Relaxed structures from a DFT study of these cases:
- a 2-atom Ta cluster on bare TaC(100)
- a single Ta adatom on bare TaC(100)
- a 3-atom Ta cluster on bare TaC(100)
- a 4-atom Ta cluster on bare TaC(100)
- a 5-atom Ta cluster on bare TaC(100)
- a 6-atom Ta cluster on bare TaC(100)

They can include metastable forms and reference structures, such as a clean host or a free molecule. Learned potentials proposed many of the starting structures, and made any amorphous part.

A slab (C52Ta57, net moment 2.5 μB), relaxed in r2SCAN+rVV10 with the first 52 atoms held:
109
Lattice="11.3545 0 0 0 11.3545 0 0 0 25.2" pbc="T T F"
C 0 0 2
Ta 2.184 0.437 2
C 4.367 0.873 2
Ta 6.551 1.31 2
C 8.734 1.747 2
Ta 10.918 2.184 2
C 1.747 2.62 2
Ta 3.93 3.057 2
C 6.114 3.494 2
Ta 8.298 3.93 2
C 10.481 4.367 2
Ta 1.31 4.804 2
C 3.494 5.24 2
Ta 5.677 5.677 2
C 7.861 6.114 2
Ta 10.044 6.551 2
C 0.873 6.987 2
Ta 3.057 7.424 2
C 5.24 7.861 2
Ta 7.424 8.298 2
C 9.608 8.734 2
Ta 0.437 9.171 2
C 2.62 9.608 2
Ta 4.804 10.044 2
C 6.987 10.481 2
Ta 9.171 10.918 2
Ta 0 0 4.227
C 2.184 0.437 4.227
Ta 4.367 0.873 4.227
C 6.551 1.31 4.227
Ta 8.734 1.747 4.227
C 10.918 2.184 4.227
Ta 1.747 2.62 4.227
C 3.93 3.057 4.227
Ta 6.114 3.494 4.227
C 8.298 3.93 4.227
Ta 10.481 4.367 4.227
C 1.31 4.804 4.227
Ta 3.494 5.24 4.227
C 5.677 5.677 4.227
Ta 7.861 6.114 4.227
C 10.044 6.551 4.227
Ta 0.873 6.987 4.227
C 3.057 7.424 4.227
Ta 5.24 7.861 4.227
C 7.424 8.298 4.227
Ta 9.608 8.734 4.227
C 0.437 9.171 4.227
Ta 2.62 9.608 4.227
C 4.804 10.044 4.227
Ta 6.987 10.481 4.227
C 9.171 10.918 4.227
C 4.364 0.875 6.404
Ta 8.303 3.902 6.401
Ta 1.316 4.782 6.399
Ta 5.684 5.667 6.391
Ta 10.047 6.531 6.381
Ta 3.059 7.439 6.394
Ta 7.408 8.315 6.391
Ta 0.446 9.194 6.392
Ta 9.161 10.948 6.411
Ta 2.171 0.451 6.509
Ta 6.555 1.307 6.502
C 8.741 1.745 6.504
C 1.749 2.627 6.467
Ta 3.938 3.035 6.524
C 6.124 3.499 6.489
C 10.487 4.367 6.487
C 3.498 5.249 6.487
C 7.866 6.112 6.467
C 0.872 6.986 6.463
C 5.239 7.86 6.494
C 9.601 8.732 6.465
C 2.612 9.605 6.485
Ta 4.787 10.075 6.527
C 6.983 10.477 6.485
C 11.349 11.353 6.458
Ta 10.931 2.165 6.552
Ta 7.875 6.129 8.534
Ta 0.857 6.978 8.533
Ta 9.607 8.695 8.53
C 2.174 0.432 8.611
Ta 4.378 0.879 8.58
C 6.576 1.312 8.644
Ta 6.153 3.577 8.642
Ta 10.474 4.428 8.585
Ta 3.483 5.311 8.562
Ta 5.261 7.817 8.567
Ta 2.571 9.518 8.634
Ta 7.045 10.413 8.641
Ta 11.288 11.258 8.636
Ta 8.752 1.777 8.662
C 10.937 2.177 8.685
Ta 1.744 2.721 8.673
C 8.307 3.952 8.72
C 1.325 4.842 8.718
C 5.687 5.691 8.741
C 10.045 6.546 8.723
C 3.056 7.423 8.747
C 7.42 8.284 8.732
C 0.419 9.142 8.724
C 4.781 10.035 8.746
C 9.157 10.873 8.718
C 3.939 3.086 8.751
Ta 2.183 0.553 10.645
Ta 6.427 1.267 10.678
Ta 11.157 1.893 10.663
Ta 4.072 2.481 10.794
Ta 4.659 10.705 10.786

A slab (C52Ta57, net moment 1.4 μB), relaxed in r2SCAN+rVV10 with the first 52 atoms held:
109
Lattice="11.3545 0 0 0 11.3545 0 0 0 25.2" pbc="T T F"
C 0 0 2
Ta 2.184 0.437 2
C 4.367 0.873 2
Ta 6.551 1.31 2
C 8.734 1.747 2
Ta 10.918 2.184 2
C 1.747 2.62 2
Ta 3.93 3.057 2
C 6.114 3.494 2
Ta 8.298 3.93 2
C 10.481 4.367 2
Ta 1.31 4.804 2
C 3.494 5.24 2
Ta 5.677 5.677 2
C 7.861 6.114 2
Ta 10.044 6.551 2
C 0.873 6.987 2
Ta 3.057 7.424 2
C 5.24 7.861 2
Ta 7.424 8.298 2
C 9.608 8.734 2
Ta 0.437 9.171 2
C 2.62 9.608 2
Ta 4.804 10.044 2
C 6.987 10.481 2
Ta 9.171 10.918 2
Ta 0 0 4.227
C 2.184 0.437 4.227
Ta 4.367 0.873 4.227
C 6.551 1.31 4.227
Ta 8.734 1.747 4.227
C 10.918 2.184 4.227
Ta 1.747 2.62 4.227
C 3.93 3.057 4.227
Ta 6.114 3.494 4.227
C 8.298 3.93 4.227
Ta 10.481 4.367 4.227
C 1.31 4.804 4.227
Ta 3.494 5.24 4.227
C 5.677 5.677 4.227
Ta 7.861 6.114 4.227
C 10.044 6.551 4.227
Ta 0.873 6.987 4.227
C 3.057 7.424 4.227
Ta 5.24 7.861 4.227
C 7.424 8.298 4.227
Ta 9.608 8.734 4.227
C 0.437 9.171 4.227
Ta 2.62 9.608 4.227
C 4.804 10.044 4.227
Ta 6.987 10.481 4.227
C 9.171 10.918 4.227
Ta 10.918 2.176 6.403
C 6.113 3.49 6.4
Ta 1.324 4.796 6.394
Ta 10.03 6.545 6.386
Ta 3.067 7.426 6.398
Ta 7.422 8.28 6.389
Ta 0.452 9.191 6.396
Ta 4.787 10.056 6.401
Ta 9.178 10.932 6.388
C 11.353 0.004 6.497
Ta 2.197 0.463 6.539
C 4.369 0.869 6.452
Ta 6.546 1.33 6.522
C 8.739 1.738 6.487
C 1.743 2.629 6.466
Ta 3.926 3.043 6.498
Ta 8.291 3.928 6.492
C 10.484 4.37 6.479
C 3.491 5.246 6.484
Ta 5.684 5.646 6.524
C 7.862 6.115 6.486
C 0.874 6.998 6.465
C 5.244 7.861 6.491
C 9.614 8.734 6.469
C 2.62 9.61 6.487
C 6.993 10.471 6.487
Ta 0.851 7.005 8.532
Ta 9.629 8.738 8.537
Ta 4.411 0.778 8.646
Ta 8.792 1.7 8.639
Ta 1.663 2.666 8.639
C 3.92 3.065 8.601
Ta 6.115 3.482 8.572
C 8.318 3.93 8.64
Ta 10.521 4.401 8.564
Ta 3.416 5.318 8.625
Ta 7.901 6.184 8.644
Ta 5.24 7.902 8.567
Ta 2.612 9.557 8.595
Ta 7.028 10.42 8.556
Ta 11.326 11.329 8.6
C 2.186 0.454 8.69
C 10.906 2.191 8.731
C 1.295 4.828 8.736
C 5.668 5.672 8.743
C 10.052 6.569 8.719
C 7.43 8.293 8.74
C 0.435 9.169 8.718
C 4.833 10.012 8.723
C 9.183 10.906 8.747
C 6.562 1.281 8.755
C 3.055 7.44 8.752
Ta 3.968 2.972 10.638
Ta 2.493 0.743 10.669
Ta 8.139 3.89 10.673
Ta 6.421 1.901 10.806
Ta 5.807 5.017 10.784

A slab (C52Ta57), relaxed in r2SCAN+rVV10 with the first 52 atoms held:
109
Lattice="11.3545 0 0 0 11.3545 0 0 0 25.2" pbc="T T F"
C 0 0 2
Ta 2.184 0.437 2
C 4.367 0.873 2
Ta 6.551 1.31 2
C 8.734 1.747 2
Ta 10.918 2.184 2
C 1.747 2.62 2
Ta 3.93 3.057 2
C 6.114 3.494 2
Ta 8.298 3.93 2
C 10.481 4.367 2
Ta 1.31 4.804 2
C 3.494 5.24 2
Ta 5.677 5.677 2
C 7.861 6.114 2
Ta 10.044 6.551 2
C 0.873 6.987 2
Ta 3.057 7.424 2
C 5.24 7.861 2
Ta 7.424 8.298 2
C 9.608 8.734 2
Ta 0.437 9.171 2
C 2.62 9.608 2
Ta 4.804 10.044 2
C 6.987 10.481 2
Ta 9.171 10.918 2
Ta 0 0 4.227
C 2.184 0.437 4.227
Ta 4.367 0.873 4.227
C 6.551 1.31 4.227
Ta 8.734 1.747 4.227
C 10.918 2.184 4.227
Ta 1.747 2.62 4.227
C 3.93 3.057 4.227
Ta 6.114 3.494 4.227
C 8.298 3.93 4.227
Ta 10.481 4.367 4.227
C 1.31 4.804 4.227
Ta 3.494 5.24 4.227
C 5.677 5.677 4.227
Ta 7.861 6.114 4.227
C 10.044 6.551 4.227
Ta 0.873 6.987 4.227
C 3.057 7.424 4.227
Ta 5.24 7.861 4.227
C 7.424 8.298 4.227
Ta 9.608 8.734 4.227
C 0.437 9.171 4.227
Ta 2.62 9.608 4.227
C 4.804 10.044 4.227
Ta 6.987 10.481 4.227
C 9.171 10.918 4.227
Ta 2.159 0.451 6.396
Ta 6.565 1.334 6.396
Ta 3.92 3.07 6.4
Ta 5.687 5.664 6.4
Ta 3.042 7.4 6.396
Ta 7.448 8.283 6.396
Ta 0.424 9.161 6.4
Ta 4.804 10.044 6.373
Ta 9.184 10.928 6.4
C 11.353 -0.001 6.498
C 4.365 0.873 6.467
C 8.729 1.745 6.475
Ta 10.908 2.198 6.531
C 1.749 2.615 6.475
C 6.113 3.495 6.498
Ta 8.312 3.94 6.53
C 10.481 4.367 6.465
Ta 1.296 4.794 6.531
C 3.495 5.239 6.498
C 7.859 6.12 6.475
Ta 10.054 6.536 6.531
C 0.879 6.989 6.475
C 5.242 7.862 6.467
C 9.609 8.735 6.498
C 2.621 9.606 6.467
C 6.987 10.483 6.467
Ta 4.386 0.851 8.533
Ta 5.222 7.883 8.533
Ta 2.642 9.626 8.533
Ta 6.965 10.463 8.534
Ta 8.671 1.656 8.637
Ta 1.837 2.557 8.637
Ta 6.073 3.474 8.616
Ta 3.535 5.26 8.616
Ta 7.77 6.178 8.637
Ta 0.937 7.078 8.637
Ta 9.588 8.775 8.616
Ta 0.019 11.313 8.616
C 2.2 0.421 8.728
C 6.535 1.294 8.728
C 10.913 2.189 8.656
C 3.942 3.043 8.747
C 8.303 3.935 8.656
Ta 10.481 4.367 8.697
C 1.305 4.799 8.656
C 5.666 5.691 8.747
C 10.049 6.545 8.656
C 3.073 7.44 8.728
C 7.408 8.313 8.728
C 0.451 9.182 8.747
C 4.804 10.044 8.703
C 9.157 10.906 8.747
Ta 10.911 2.159 10.68
Ta 8.274 3.937 10.68
Ta 1.334 4.797 10.68
Ta 10.051 6.575 10.68
Ta 10.481 4.367 11.823

A slab (C52Ta57, net moment 1.4 μB), relaxed in RPBE with the first 52 atoms held:
109
Lattice="11.3545 0 0 0 11.3545 0 0 0 25.2" pbc="T T F"
C 0 0 2
Ta 2.184 0.437 2
C 4.367 0.873 2
Ta 6.551 1.31 2
C 8.734 1.747 2
Ta 10.918 2.184 2
C 1.747 2.62 2
Ta 3.93 3.057 2
C 6.114 3.494 2
Ta 8.298 3.93 2
C 10.481 4.367 2
Ta 1.31 4.804 2
C 3.494 5.24 2
Ta 5.677 5.677 2
C 7.861 6.114 2
Ta 10.044 6.551 2
C 0.873 6.987 2
Ta 3.057 7.424 2
C 5.24 7.861 2
Ta 7.424 8.298 2
C 9.608 8.734 2
Ta 0.437 9.171 2
C 2.62 9.608 2
Ta 4.804 10.044 2
C 6.987 10.481 2
Ta 9.171 10.918 2
Ta 0 0 4.227
C 2.184 0.437 4.227
Ta 4.367 0.873 4.227
C 6.551 1.31 4.227
Ta 8.734 1.747 4.227
C 10.918 2.184 4.227
Ta 1.747 2.62 4.227
C 3.93 3.057 4.227
Ta 6.114 3.494 4.227
C 8.298 3.93 4.227
Ta 10.481 4.367 4.227
C 1.31 4.804 4.227
Ta 3.494 5.24 4.227
C 5.677 5.677 4.227
Ta 7.861 6.114 4.227
C 10.044 6.551 4.227
Ta 0.873 6.987 4.227
C 3.057 7.424 4.227
Ta 5.24 7.861 4.227
C 7.424 8.298 4.227
Ta 9.608 8.734 4.227
C 0.437 9.171 4.227
Ta 2.62 9.608 4.227
C 4.804 10.044 4.227
Ta 6.987 10.481 4.227
C 9.171 10.918 4.227
C 4.364 0.875 6.441
Ta 8.303 3.909 6.433
Ta 1.318 4.786 6.434
Ta 5.682 5.669 6.425
Ta 10.047 6.533 6.412
Ta 3.059 7.436 6.43
Ta 7.409 8.31 6.423
Ta 0.444 9.188 6.422
Ta 9.161 10.941 6.439
Ta 2.17 0.449 6.539
Ta 6.558 1.308 6.528
C 8.741 1.745 6.532
C 1.75 2.626 6.498
C 6.123 3.499 6.519
C 10.488 4.367 6.516
C 3.498 5.248 6.516
C 7.864 6.113 6.494
C 0.872 6.985 6.49
C 5.239 7.86 6.523
C 9.6 8.731 6.491
C 2.613 9.605 6.518
C 6.983 10.476 6.515
C 11.349 11.351 6.491
Ta 10.931 2.167 6.581
Ta 3.937 3.039 6.557
Ta 4.789 10.068 6.56
Ta 4.376 0.878 8.633
Ta 10.477 4.425 8.642
Ta 3.487 5.303 8.62
Ta 7.872 6.126 8.59
Ta 0.86 6.978 8.588
Ta 5.256 7.824 8.627
Ta 9.604 8.699 8.583
C 2.171 0.434 8.678
C 6.575 1.313 8.709
Ta 8.758 1.772 8.709
C 10.94 2.178 8.74
Ta 1.747 2.713 8.727
Ta 6.154 3.571 8.695
Ta 2.571 9.521 8.689
Ta 7.039 10.417 8.694
Ta 11.288 11.264 8.695
C 3.941 3.08 8.832
C 8.309 3.952 8.789
C 1.325 4.841 8.789
C 5.689 5.69 8.813
C 10.045 6.548 8.791
C 3.054 7.42 8.818
C 7.42 8.283 8.801
C 0.417 9.141 8.793
C 4.779 10.039 8.825
C 9.154 10.875 8.781
Ta 2.166 0.546 10.742
Ta 11.141 1.927 10.748
Ta 6.45 1.267 10.767
Ta 4.064 2.472 10.908
Ta 4.649 10.706 10.896

A slab (C52Ta57), relaxed in PBEsol with the first 52 atoms held:
109
Lattice="11.3545 0 0 0 11.3545 0 0 0 25.2" pbc="T T F"
C 0 0 2
Ta 2.184 0.437 2
C 4.367 0.873 2
Ta 6.551 1.31 2
C 8.734 1.747 2
Ta 10.918 2.184 2
C 1.747 2.62 2
Ta 3.93 3.057 2
C 6.114 3.494 2
Ta 8.298 3.93 2
C 10.481 4.367 2
Ta 1.31 4.804 2
C 3.494 5.24 2
Ta 5.677 5.677 2
C 7.861 6.114 2
Ta 10.044 6.551 2
C 0.873 6.987 2
Ta 3.057 7.424 2
C 5.24 7.861 2
Ta 7.424 8.298 2
C 9.608 8.734 2
Ta 0.437 9.171 2
C 2.62 9.608 2
Ta 4.804 10.044 2
C 6.987 10.481 2
Ta 9.171 10.918 2
Ta 0 0 4.227
C 2.184 0.437 4.227
Ta 4.367 0.873 4.227
C 6.551 1.31 4.227
Ta 8.734 1.747 4.227
C 10.918 2.184 4.227
Ta 1.747 2.62 4.227
C 3.93 3.057 4.227
Ta 6.114 3.494 4.227
C 8.298 3.93 4.227
Ta 10.481 4.367 4.227
C 1.31 4.804 4.227
Ta 3.494 5.24 4.227
C 5.677 5.677 4.227
Ta 7.861 6.114 4.227
C 10.044 6.551 4.227
Ta 0.873 6.987 4.227
C 3.057 7.424 4.227
Ta 5.24 7.861 4.227
C 7.424 8.298 4.227
Ta 9.608 8.734 4.227
C 0.437 9.171 4.227
Ta 2.62 9.608 4.227
C 4.804 10.044 4.227
Ta 6.987 10.481 4.227
C 9.171 10.918 4.227
C 4.366 0.874 6.389
C 1.75 2.627 6.447
Ta 8.3 3.913 6.394
Ta 1.317 4.786 6.395
Ta 5.683 5.668 6.387
Ta 10.047 6.533 6.377
C 0.871 6.986 6.448
Ta 3.058 7.436 6.389
Ta 7.411 8.311 6.386
Ta 0.442 9.191 6.385
Ta 9.162 10.938 6.398
Ta 2.171 0.453 6.475
Ta 6.557 1.309 6.468
C 8.74 1.745 6.486
Ta 10.937 2.166 6.516
Ta 3.938 3.039 6.498
C 6.123 3.5 6.471
C 10.487 4.368 6.468
C 3.498 5.25 6.469
C 7.864 6.113 6.451
C 5.239 7.858 6.476
C 9.601 8.732 6.451
C 2.613 9.604 6.468
Ta 4.792 10.068 6.5
C 6.985 10.476 6.468
C 11.349 11.351 6.451
Ta 4.375 0.88 8.541
Ta 3.487 5.304 8.54
Ta 7.871 6.125 8.515
Ta 0.859 6.977 8.513
Ta 5.257 7.823 8.545
Ta 9.607 8.702 8.511
C 2.178 0.43 8.587
C 6.574 1.313 8.62
Ta 8.751 1.769 8.604
Ta 1.755 2.716 8.635
Ta 6.151 3.568 8.61
Ta 10.474 4.422 8.556
Ta 2.574 9.517 8.594
Ta 7.039 10.419 8.608
Ta 11.287 11.27 8.618
C 10.942 2.178 8.662
C 3.942 3.08 8.74
C 8.31 3.947 8.704
C 1.325 4.841 8.701
C 5.689 5.689 8.718
C 10.045 6.546 8.699
C 3.055 7.421 8.722
C 7.419 8.284 8.71
C 0.419 9.145 8.704
C 4.779 10.04 8.73
C 9.154 10.88 8.698
Ta 2.189 0.541 10.614
Ta 6.419 1.262 10.643
Ta 11.26 1.949 10.635
Ta 4.062 2.457 10.773
Ta 4.647 10.72 10.757

A slab (C52Ta57), relaxed in RPBE with the first 52 atoms held:
109
Lattice="11.3545 0 0 0 11.3545 0 0 0 25.2" pbc="T T F"
C 0 0 2
Ta 2.184 0.437 2
C 4.367 0.873 2
Ta 6.551 1.31 2
C 8.734 1.747 2
Ta 10.918 2.184 2
C 1.747 2.62 2
Ta 3.93 3.057 2
C 6.114 3.494 2
Ta 8.298 3.93 2
C 10.481 4.367 2
Ta 1.31 4.804 2
C 3.494 5.24 2
Ta 5.677 5.677 2
C 7.861 6.114 2
Ta 10.044 6.551 2
C 0.873 6.987 2
Ta 3.057 7.424 2
C 5.24 7.861 2
Ta 7.424 8.298 2
C 9.608 8.734 2
Ta 0.437 9.171 2
C 2.62 9.608 2
Ta 4.804 10.044 2
C 6.987 10.481 2
Ta 9.171 10.918 2
Ta 0 0 4.227
C 2.184 0.437 4.227
Ta 4.367 0.873 4.227
C 6.551 1.31 4.227
Ta 8.734 1.747 4.227
C 10.918 2.184 4.227
Ta 1.747 2.62 4.227
C 3.93 3.057 4.227
Ta 6.114 3.494 4.227
C 8.298 3.93 4.227
Ta 10.481 4.367 4.227
C 1.31 4.804 4.227
Ta 3.494 5.24 4.227
C 5.677 5.677 4.227
Ta 7.861 6.114 4.227
C 10.044 6.551 4.227
Ta 0.873 6.987 4.227
C 3.057 7.424 4.227
Ta 5.24 7.861 4.227
C 7.424 8.298 4.227
Ta 9.608 8.734 4.227
C 0.437 9.171 4.227
Ta 2.62 9.608 4.227
C 4.804 10.044 4.227
Ta 6.987 10.481 4.227
C 9.171 10.918 4.227
Ta 2.162 0.451 6.427
Ta 6.565 1.332 6.426
Ta 3.921 3.068 6.431
Ta 5.687 5.666 6.431
Ta 3.043 7.402 6.426
Ta 7.446 8.284 6.426
Ta 0.426 9.161 6.431
Ta 4.804 10.044 6.403
Ta 9.182 10.928 6.431
C 11.353 -0.001 6.525
C 4.366 0.872 6.493
C 8.73 1.746 6.507
C 1.748 2.616 6.507
C 6.113 3.495 6.525
C 10.481 4.367 6.501
C 3.495 5.239 6.525
C 7.86 6.119 6.507
C 0.878 6.988 6.507
C 5.242 7.862 6.493
C 9.609 8.735 6.525
C 2.622 9.606 6.493
C 6.986 10.482 6.493
Ta 10.908 2.197 6.567
Ta 8.311 3.94 6.567
Ta 1.297 4.794 6.567
Ta 10.054 6.537 6.567
Ta 4.383 0.853 8.586
Ta 5.225 7.881 8.586
Ta 2.641 9.623 8.586
Ta 6.967 10.466 8.586
Ta 8.674 1.662 8.695
C 10.913 2.186 8.723
Ta 1.832 2.559 8.695
Ta 6.072 3.476 8.666
C 8.3 3.935 8.723
C 1.308 4.8 8.723
Ta 3.535 5.259 8.666
Ta 7.776 6.175 8.695
C 10.049 6.548 8.723
Ta 0.934 7.072 8.695
Ta 9.589 8.776 8.666
Ta 0.018 11.313 8.666
C 2.199 0.419 8.799
C 6.533 1.295 8.799
C 3.94 3.043 8.818
Ta 10.481 4.367 8.761
C 5.667 5.691 8.818
C 3.075 7.439 8.799
C 7.409 8.315 8.799
C 0.45 9.181 8.818
C 4.804 10.044 8.771
C 9.157 10.908 8.818
Ta 10.912 2.152 10.777
Ta 8.266 3.936 10.777
Ta 1.342 4.799 10.777
Ta 10.05 6.582 10.777
Ta 10.481 4.367 11.976

A slab (C52Ta57), relaxed in PBEsol with the first 52 atoms held:
109
Lattice="11.3545 0 0 0 11.3545 0 0 0 25.2" pbc="T T F"
C 0 0 2
Ta 2.184 0.437 2
C 4.367 0.873 2
Ta 6.551 1.31 2
C 8.734 1.747 2
Ta 10.918 2.184 2
C 1.747 2.62 2
Ta 3.93 3.057 2
C 6.114 3.494 2
Ta 8.298 3.93 2
C 10.481 4.367 2
Ta 1.31 4.804 2
C 3.494 5.24 2
Ta 5.677 5.677 2
C 7.861 6.114 2
Ta 10.044 6.551 2
C 0.873 6.987 2
Ta 3.057 7.424 2
C 5.24 7.861 2
Ta 7.424 8.298 2
C 9.608 8.734 2
Ta 0.437 9.171 2
C 2.62 9.608 2
Ta 4.804 10.044 2
C 6.987 10.481 2
Ta 9.171 10.918 2
Ta 0 0 4.227
C 2.184 0.437 4.227
Ta 4.367 0.873 4.227
C 6.551 1.31 4.227
Ta 8.734 1.747 4.227
C 10.918 2.184 4.227
Ta 1.747 2.62 4.227
C 3.93 3.057 4.227
Ta 6.114 3.494 4.227
C 8.298 3.93 4.227
Ta 10.481 4.367 4.227
C 1.31 4.804 4.227
Ta 3.494 5.24 4.227
C 5.677 5.677 4.227
Ta 7.861 6.114 4.227
C 10.044 6.551 4.227
Ta 0.873 6.987 4.227
C 3.057 7.424 4.227
Ta 5.24 7.861 4.227
C 7.424 8.298 4.227
Ta 9.608 8.734 4.227
C 0.437 9.171 4.227
Ta 2.62 9.608 4.227
C 4.804 10.044 4.227
Ta 6.987 10.481 4.227
C 9.171 10.918 4.227
Ta 2.162 0.451 6.389
Ta 6.565 1.332 6.389
Ta 3.921 3.068 6.392
C 10.481 4.367 6.45
Ta 5.687 5.666 6.392
Ta 3.042 7.402 6.389
Ta 7.446 8.283 6.389
Ta 0.426 9.161 6.392
Ta 4.804 10.044 6.369
Ta 9.182 10.927 6.392
C 4.365 0.872 6.451
C 8.729 1.745 6.461
Ta 10.908 2.199 6.505
C 1.749 2.615 6.461
C 6.113 3.495 6.477
Ta 8.313 3.94 6.505
Ta 1.295 4.794 6.505
C 3.495 5.239 6.477
C 7.859 6.119 6.461
Ta 10.054 6.535 6.505
C 0.879 6.989 6.461
C 5.242 7.862 6.451
C 9.609 8.735 6.477
C 2.621 9.606 6.451
C 6.986 10.483 6.451
C 11.353 11.353 6.477
Ta 4.383 0.854 8.513
Ta 5.224 7.88 8.513
Ta 2.64 9.624 8.513
Ta 6.968 10.465 8.513
Ta 8.675 1.662 8.609
C 10.914 2.189 8.632
Ta 1.832 2.561 8.609
Ta 6.074 3.476 8.581
C 8.303 3.935 8.632
C 1.304 4.8 8.632
Ta 3.533 5.258 8.581
Ta 7.776 6.173 8.609
C 10.049 6.545 8.632
Ta 0.933 7.072 8.609
Ta 9.59 8.774 8.581
Ta 0.018 11.315 8.581
C 2.198 0.421 8.711
C 6.535 1.296 8.711
C 3.941 3.045 8.726
Ta 10.481 4.367 8.663
C 5.667 5.69 8.726
C 3.073 7.438 8.711
C 7.41 8.313 8.711
C 0.449 9.181 8.726
C 4.804 10.044 8.684
C 9.159 10.908 8.726
Ta 10.911 2.168 10.649
Ta 8.282 3.937 10.649
Ta 1.326 4.797 10.649
Ta 10.051 6.566 10.649
Ta 10.481 4.367 11.796

A slab (C52Ta58, net moment 2.4 μB), relaxed in r2SCAN+rVV10 with the first 52 atoms held:
110
Lattice="11.3545 0 0 0 11.3545 0 0 0 25.2" pbc="T T F"
C 0 0 2
Ta 2.184 0.437 2
C 4.367 0.873 2
Ta 6.551 1.31 2
C 8.734 1.747 2
Ta 10.918 2.184 2
C 1.747 2.62 2
Ta 3.93 3.057 2
C 6.114 3.494 2
Ta 8.298 3.93 2
C 10.481 4.367 2
Ta 1.31 4.804 2
C 3.494 5.24 2
Ta 5.677 5.677 2
C 7.861 6.114 2
Ta 10.044 6.551 2
C 0.873 6.987 2
Ta 3.057 7.424 2
C 5.24 7.861 2
Ta 7.424 8.298 2
C 9.608 8.734 2
Ta 0.437 9.171 2
C 2.62 9.608 2
Ta 4.804 10.044 2
C 6.987 10.481 2
Ta 9.171 10.918 2
Ta 0 0 4.227
C 2.184 0.437 4.227
Ta 4.367 0.873 4.227
C 6.551 1.31 4.227
Ta 8.734 1.747 4.227
C 10.918 2.184 4.227
Ta 1.747 2.62 4.227
C 3.93 3.057 4.227
Ta 6.114 3.494 4.227
C 8.298 3.93 4.227
Ta 10.481 4.367 4.227
C 1.31 4.804 4.227
Ta 3.494 5.24 4.227
C 5.677 5.677 4.227
Ta 7.861 6.114 4.227
C 10.044 6.551 4.227
Ta 0.873 6.987 4.227
C 3.057 7.424 4.227
Ta 5.24 7.861 4.227
C 7.424 8.298 4.227
Ta 9.608 8.734 4.227
C 0.437 9.171 4.227
Ta 2.62 9.608 4.227
C 4.804 10.044 4.227
Ta 6.987 10.481 4.227
C 9.171 10.918 4.227
Ta 6.535 1.335 6.399
C 1.747 2.62 6.403
C 10.481 4.367 6.404
Ta 5.693 5.65 6.4
Ta 3.05 7.424 6.389
Ta 7.44 8.277 6.39
Ta 0.435 9.171 6.402
Ta 4.787 10.065 6.391
Ta 9.178 10.919 6.388
Ta 2.166 0.468 6.531
C 4.359 0.872 6.497
C 8.724 1.734 6.472
Ta 10.909 2.185 6.49
Ta 3.934 3.058 6.508
C 6.115 3.493 6.498
Ta 8.296 3.931 6.51
Ta 1.318 4.802 6.489
C 3.503 5.253 6.471
C 7.868 6.116 6.496
Ta 10.061 6.519 6.533
C 0.882 6.997 6.5
C 5.249 7.862 6.465
C 9.611 8.726 6.495
C 2.616 9.615 6.494
C 6.978 10.48 6.465
C 11.345 11.345 6.501
Ta 5.249 7.889 8.531
Ta 6.978 10.453 8.531
Ta 8.681 1.651 8.618
C 10.887 2.174 8.631
Ta 1.745 2.62 8.579
C 3.936 3.076 8.639
C 8.292 3.912 8.639
Ta 10.484 4.366 8.58
C 1.34 4.813 8.632
Ta 3.547 5.335 8.616
Ta 0.917 7.059 8.643
Ta 9.587 8.761 8.572
Ta 2.64 9.58 8.571
Ta 11.311 11.283 8.644
Ta 4.411 0.823 8.652
C 6.544 1.279 8.711
Ta 6.117 3.493 8.652
C 5.683 5.708 8.712
Ta 7.816 6.166 8.653
C 3.074 7.448 8.739
C 7.423 8.299 8.735
C 4.803 10.043 8.736
C 9.153 10.894 8.738
C 2.158 0.437 8.777
C 10.07 6.55 8.778
C 0.436 9.171 8.765
Ta 10.889 2.496 10.69
Ta 3.79 3.094 10.666
Ta 8.438 3.898 10.668
Ta 1.336 4.492 10.692
Ta 2.008 1.192 10.802
Ta 10.206 5.806 10.8
